Relaxed structures from a DFT study of O in place of N at the 180° domain wall on (10-10) in wurtzite AlN

They can include metastable forms and reference structures, such as a clean host or a free molecule. Learned potentials proposed many of the starting structures, and made any amorphous part.

The defect with the wall at one place (Al108N107O, charge +1), relaxed in r2SCAN+rVV10:
216
Lattice="9.6921 0 0 0 9.6836 0 0.0002 1.6141 25.2301" pbc="T T T"
N 2.704 2.332 0.969
Al 4.639 2.332 0.976
N 7.55 2.332 0.969
Al 9.485 2.332 0.976
N 2.704 5.56 0.968
Al 4.639 5.56 0.976
N 7.55 5.56 0.969
Al 9.485 5.56 0.976
N 2.704 8.788 0.969
Al 4.639 8.788 0.976
N 7.55 8.788 0.969
Al 9.485 8.788 0.976
N 0.296 0.718 1.89
Al 2.198 0.718 1.877
N 5.142 0.718 1.89
Al 7.044 0.718 1.877
N 0.296 3.946 1.891
Al 2.198 3.946 1.877
N 5.142 3.946 1.891
Al 7.044 3.946 1.877
N 0.296 7.174 1.891
Al 2.198 7.174 1.877
N 5.142 7.174 1.891
Al 7.044 7.174 1.877
N 2.716 0.718 3.751
Al 4.621 0.718 3.752
N 7.562 0.718 3.751
Al 9.466 0.718 3.751
N 2.716 3.946 3.751
Al 4.621 3.946 3.752
N 7.562 3.947 3.751
Al 9.467 3.946 3.752
N 2.716 7.174 3.751
Al 4.621 7.174 3.752
N 7.562 7.174 3.751
Al 9.467 7.174 3.752
N 0.294 2.332 4.685
Al 2.201 2.333 4.674
N 5.14 2.332 4.685
Al 7.046 2.333 4.675
N 0.294 5.56 4.686
Al 2.201 5.56 4.675
N 5.14 5.56 4.686
Al 7.047 5.56 4.676
N 0.294 8.788 4.685
Al 2.201 8.788 4.674
N 5.14 8.788 4.685
Al 7.046 8.788 4.675
N 2.717 2.333 6.548
Al 4.623 2.333 6.541
N 7.563 2.332 6.548
Al 9.469 2.333 6.539
N 2.717 5.56 6.549
Al 4.624 5.56 6.542
Al 9.469 5.56 6.541
N 2.717 8.788 6.548
Al 4.623 8.788 6.541
N 7.563 8.788 6.548
Al 9.469 8.788 6.539
N 7.564 5.56 6.551
N 0.295 0.718 7.482
Al 2.202 0.719 7.466
N 5.139 0.719 7.482
Al 7.044 0.719 7.466
N 0.295 3.945 7.483
Al 2.201 3.946 7.469
N 5.14 3.946 7.482
Al 7.046 3.946 7.47
N 0.295 7.175 7.483
Al 2.201 7.174 7.469
N 5.14 7.175 7.482
Al 7.046 7.175 7.47
N 2.718 0.719 9.344
Al 4.625 0.719 9.335
N 7.562 0.719 9.344
Al 9.466 0.719 9.327
N 2.716 3.945 9.347
Al 4.625 3.949 9.335
N 7.565 3.943 9.35
Al 9.47 3.951 9.332
N 2.716 7.176 9.347
Al 4.625 7.172 9.335
N 7.565 7.177 9.35
Al 9.47 7.169 9.332
N 0.297 2.324 10.282
Al 2.203 2.331 10.254
N 5.139 2.332 10.282
Al 7.043 2.329 10.26
N 0.295 5.56 10.279
Al 2.2 5.56 10.264
N 5.139 5.56 10.276
Al 7.043 5.56 10.265
N 0.297 8.796 10.282
Al 2.203 8.79 10.254
N 5.139 8.788 10.282
Al 7.043 8.791 10.26
N 2.699 2.328 12.14
Al 4.614 2.345 12.133
N 7.587 2.311 12.149
Al 9.468 2.383 12.106
N 2.72 5.56 12.138
Al 4.625 5.56 12.137
N 7.569 5.56 12.14
Al 9.468 5.56 12.137
Al 9.468 8.737 12.106
N 2.699 8.792 12.14
Al 4.614 8.775 12.133
N 7.587 8.809 12.149
N 5.128 3.942 13.05
N 5.128 7.178 13.05
O 0.327 10.402 13.034
Al 7.013 10.402 13.043
N 0.286 3.937 13.056
Al 7.062 3.947 13.054
Al 2.224 3.954 13.055
N 0.286 7.183 13.056
Al 2.224 7.167 13.055
Al 7.062 7.173 13.054
Al 2.332 10.402 13.062
N 5.084 10.402 13.058
N 2.312 3.947 14.982
Al 5.224 3.947 14.992
N 7.159 3.946 14.98
Al 0.38 3.953 14.997
Al 0.379 7.168 14.997
N 2.312 7.173 14.982
Al 5.224 7.173 14.992
N 7.159 7.175 14.98
N 2.29 10.402 14.963
Al 5.228 10.402 15.004
N 7.166 10.402 14.963
Al 0.396 10.402 15.059
Al 2.821 2.345 15.903
N 4.719 2.328 15.897
Al 7.658 2.335 15.895
N 9.565 2.328 15.887
Al 2.822 5.56 15.903
N 4.722 5.56 15.898
Al 7.661 5.56 15.9
N 9.565 5.56 15.899
Al 2.821 8.776 15.903
N 4.719 8.792 15.897
Al 7.657 8.785 15.895
N 9.565 8.792 15.887
Al 0.395 2.334 17.782
N 2.298 2.331 17.754
Al 5.244 2.332 17.777
N 7.149 2.331 17.753
Al 0.397 5.56 17.775
N 2.301 5.56 17.759
Al 5.243 5.56 17.774
N 7.147 5.56 17.759
Al 0.395 8.786 17.782
N 2.298 8.79 17.754
Al 5.244 8.788 17.777
N 7.149 8.789 17.754
Al 2.818 3.947 18.699
N 4.724 3.945 18.691
Al 7.661 3.947 18.697
N 9.569 3.946 18.689
Al 2.818 7.173 18.699
N 4.724 7.175 18.691
Al 7.661 7.173 18.697
N 9.569 7.175 18.689
Al 2.818 10.402 18.699
N 4.724 10.402 18.691
Al 7.662 10.402 18.697
N 9.569 10.402 18.689
Al 0.394 3.946 20.567
N 2.3 3.946 20.553
Al 5.24 3.946 20.566
N 7.147 3.946 20.553
Al 0.394 7.174 20.567
N 2.3 7.175 20.553
Al 5.24 7.174 20.566
N 7.147 7.175 20.553
Al 0.394 10.402 20.568
N 2.3 10.402 20.553
Al 5.241 10.402 20.567
N 7.147 10.402 20.553
Al 2.82 2.332 21.489
N 4.724 2.332 21.488
Al 7.666 2.332 21.488
N 9.57 2.332 21.488
Al 2.82 5.56 21.488
N 4.724 5.56 21.488
Al 7.666 5.56 21.488
N 9.57 5.56 21.487
Al 2.82 8.788 21.489
N 4.724 8.788 21.488
Al 7.666 8.788 21.488
N 9.57 8.788 21.488
N 2.298 2.332 23.348
N 7.144 2.332 23.348
N 2.298 5.56 23.348
N 7.144 5.56 23.348
N 2.298 8.788 23.348
N 7.144 8.788 23.348
Al 0.396 2.332 23.364
Al 5.243 2.332 23.364
Al 0.396 5.56 23.363
Al 5.242 5.56 23.363
Al 0.396 8.788 23.364
Al 5.243 8.788 23.364
Al 2.801 3.946 24.264
N 4.736 3.946 24.27
Al 7.647 3.946 24.264
N 9.582 3.946 24.27
Al 2.801 7.174 24.264
N 4.736 7.174 24.27
Al 7.647 7.174 24.264
N 9.582 7.174 24.27
Al 2.801 10.402 24.264
N 4.736 10.402 24.27
Al 7.647 10.402 24.264
N 9.582 10.402 24.27

The defect with the wall at one place (Al108N107O, charge +1), relaxed in r2SCAN+rVV10:
216
Lattice="9.6921 0 0 0 9.6836 0 0.0002 1.6141 25.2301" pbc="T T T"
N 2.704 2.332 0.969
Al 4.639 2.333 0.977
N 7.55 2.332 0.969
Al 9.485 2.333 0.976
N 2.704 5.56 0.969
Al 4.64 5.56 0.977
N 7.55 5.56 0.968
Al 9.485 5.56 0.976
N 2.704 8.788 0.969
Al 4.64 8.788 0.977
N 7.55 8.788 0.969
Al 9.485 8.788 0.977
N 0.296 0.719 1.89
Al 2.198 0.719 1.877
N 5.142 0.719 1.891
Al 7.044 0.719 1.877
N 0.296 3.946 1.891
Al 2.198 3.946 1.877
N 5.142 3.946 1.891
Al 7.044 3.946 1.877
N 0.296 7.174 1.891
Al 2.198 7.174 1.877
N 5.142 7.174 1.891
Al 7.044 7.174 1.877
N 2.715 0.719 3.751
Al 4.62 0.719 3.752
N 7.562 0.719 3.751
Al 9.466 0.719 3.751
N 2.716 3.947 3.751
Al 4.62 3.947 3.752
N 7.562 3.947 3.751
Al 9.466 3.947 3.752
N 2.716 7.174 3.751
Al 4.62 7.174 3.752
N 7.562 7.174 3.751
Al 9.466 7.174 3.752
N 0.293 2.333 4.685
Al 2.2 2.333 4.674
N 5.139 2.333 4.685
Al 7.045 2.333 4.674
N 0.293 5.561 4.686
Al 2.2 5.561 4.675
N 5.139 5.561 4.685
Al 7.045 5.561 4.676
N 0.293 8.788 4.685
Al 2.2 8.788 4.674
N 5.139 8.789 4.685
Al 7.045 8.788 4.674
N 2.715 2.333 6.548
Al 4.621 2.333 6.54
N 7.562 2.333 6.548
Al 9.467 2.333 6.539
N 2.716 5.561 6.549
Al 4.622 5.561 6.541
Al 9.467 5.561 6.54
N 2.715 8.788 6.548
Al 4.621 8.788 6.54
N 7.562 8.789 6.548
Al 9.467 8.788 6.539
N 7.562 5.561 6.551
N 0.293 0.719 7.482
Al 2.2 0.719 7.466
N 5.138 0.719 7.482
Al 7.043 0.719 7.466
N 0.293 3.946 7.482
Al 2.2 3.947 7.469
N 5.138 3.946 7.482
Al 7.044 3.946 7.47
N 0.293 7.176 7.482
Al 2.2 7.175 7.469
N 5.138 7.175 7.482
Al 7.044 7.175 7.47
N 2.715 0.719 9.343
Al 4.622 0.719 9.334
N 7.559 0.719 9.344
Al 9.462 0.719 9.326
N 2.714 3.946 9.346
Al 4.622 3.949 9.334
N 7.563 3.944 9.349
Al 9.467 3.952 9.329
N 2.714 7.176 9.346
Al 4.622 7.173 9.334
N 7.562 7.178 9.349
Al 9.467 7.169 9.329
N 0.295 2.326 10.281
Al 2.203 2.332 10.257
N 5.135 2.333 10.282
Al 7.04 2.33 10.264
N 0.292 5.561 10.278
Al 2.2 5.561 10.268
N 5.137 5.561 10.275
Al 7.042 5.561 10.269
N 0.295 8.796 10.281
Al 2.203 8.79 10.257
N 5.135 8.789 10.282
Al 7.041 8.792 10.264
N 2.691 2.325 12.142
Al 4.613 2.34 12.131
N 7.583 2.316 12.149
Al 9.464 2.395 12.099
N 2.713 5.561 12.14
Al 4.623 5.561 12.131
N 7.563 5.561 12.142
Al 9.467 5.561 12.132
Al 9.464 8.726 12.1
N 2.691 8.796 12.142
Al 4.613 8.781 12.131
N 7.583 8.805 12.149
N 0.295 3.94 13.072
N 5.135 3.942 13.064
Al 7.039 3.949 13.071
Al 2.203 3.954 13.072
N 0.295 7.181 13.072
Al 2.203 7.167 13.072
N 5.135 7.179 13.064
Al 7.039 7.172 13.071
O 0.332 10.402 13.064
Al 2.275 10.402 13.065
N 5.114 10.402 13.068
Al 7.012 10.402 13.065
N 2.719 3.947 14.928
Al 4.621 3.948 14.941
N 7.563 3.946 14.928
Al 9.461 3.953 14.947
N 2.719 7.173 14.928
Al 4.621 7.172 14.941
N 7.563 7.175 14.928
Al 9.462 7.167 14.947
N 2.696 10.402 14.919
Al 4.611 10.402 14.948
N 7.584 10.402 14.909
Al 9.458 10.402 15.024
N 0.288 2.332 15.837
N 5.122 2.327 15.843
Al 7.054 2.338 15.846
N 0.284 5.56 15.845
N 5.126 5.56 15.845
N 0.288 8.788 15.837
N 5.122 8.794 15.843
Al 7.054 8.782 15.846
Al 2.224 2.342 15.852
Al 2.221 5.56 15.852
Al 7.058 5.56 15.851
Al 2.224 8.778 15.853
Al 0.383 2.334 17.8
N 2.315 2.332 17.772
Al 5.226 2.331 17.794
N 7.161 2.331 17.767
Al 0.38 5.56 17.793
N 2.315 5.56 17.775
Al 5.225 5.56 17.792
N 7.16 5.56 17.773
Al 0.383 8.786 17.8
N 2.315 8.788 17.772
Al 5.226 8.789 17.794
N 7.161 8.789 17.767
Al 2.823 3.948 18.695
N 4.724 3.945 18.694
Al 7.666 3.946 18.691
N 9.569 3.945 18.693
Al 2.823 7.172 18.695
N 4.724 7.175 18.694
Al 7.666 7.174 18.691
N 9.569 7.174 18.693
Al 2.822 10.402 18.695
N 4.723 10.402 18.695
Al 7.665 10.402 18.692
N 9.569 10.402 18.691
Al 0.399 3.946 20.571
N 2.303 3.946 20.554
Al 5.245 3.946 20.571
N 7.15 3.946 20.553
Al 0.399 7.174 20.571
N 2.303 7.174 20.554
Al 5.245 7.174 20.571
N 7.15 7.175 20.553
Al 0.398 10.402 20.572
N 2.303 10.402 20.553
Al 5.245 10.402 20.572
N 7.15 10.402 20.552
Al 2.822 2.332 21.488
N 4.727 2.332 21.489
Al 7.668 2.332 21.487
N 9.572 2.332 21.488
Al 2.822 5.56 21.488
N 4.727 5.56 21.488
Al 7.667 5.56 21.486
N 9.572 5.56 21.488
Al 2.822 8.788 21.488
N 4.727 8.788 21.489
Al 7.668 8.788 21.487
N 9.572 8.788 21.488
N 2.3 2.332 23.349
N 7.146 2.332 23.348
N 2.3 5.56 23.348
N 7.146 5.56 23.348
N 2.3 8.788 23.349
N 7.146 8.788 23.348
Al 0.398 2.332 23.365
Al 5.245 2.332 23.365
Al 0.398 5.56 23.365
Al 5.244 5.56 23.365
Al 0.398 8.788 23.365
Al 5.245 8.788 23.365
Al 2.803 3.946 24.264
N 4.738 3.946 24.271
Al 7.649 3.946 24.264
N 9.584 3.946 24.27
Al 2.803 7.174 24.264
N 4.738 7.174 24.271
Al 7.649 7.174 24.264
N 9.584 7.174 24.27
Al 2.803 10.402 24.264
N 4.738 10.402 24.271
Al 7.649 10.402 24.264
N 9.584 10.402 24.271
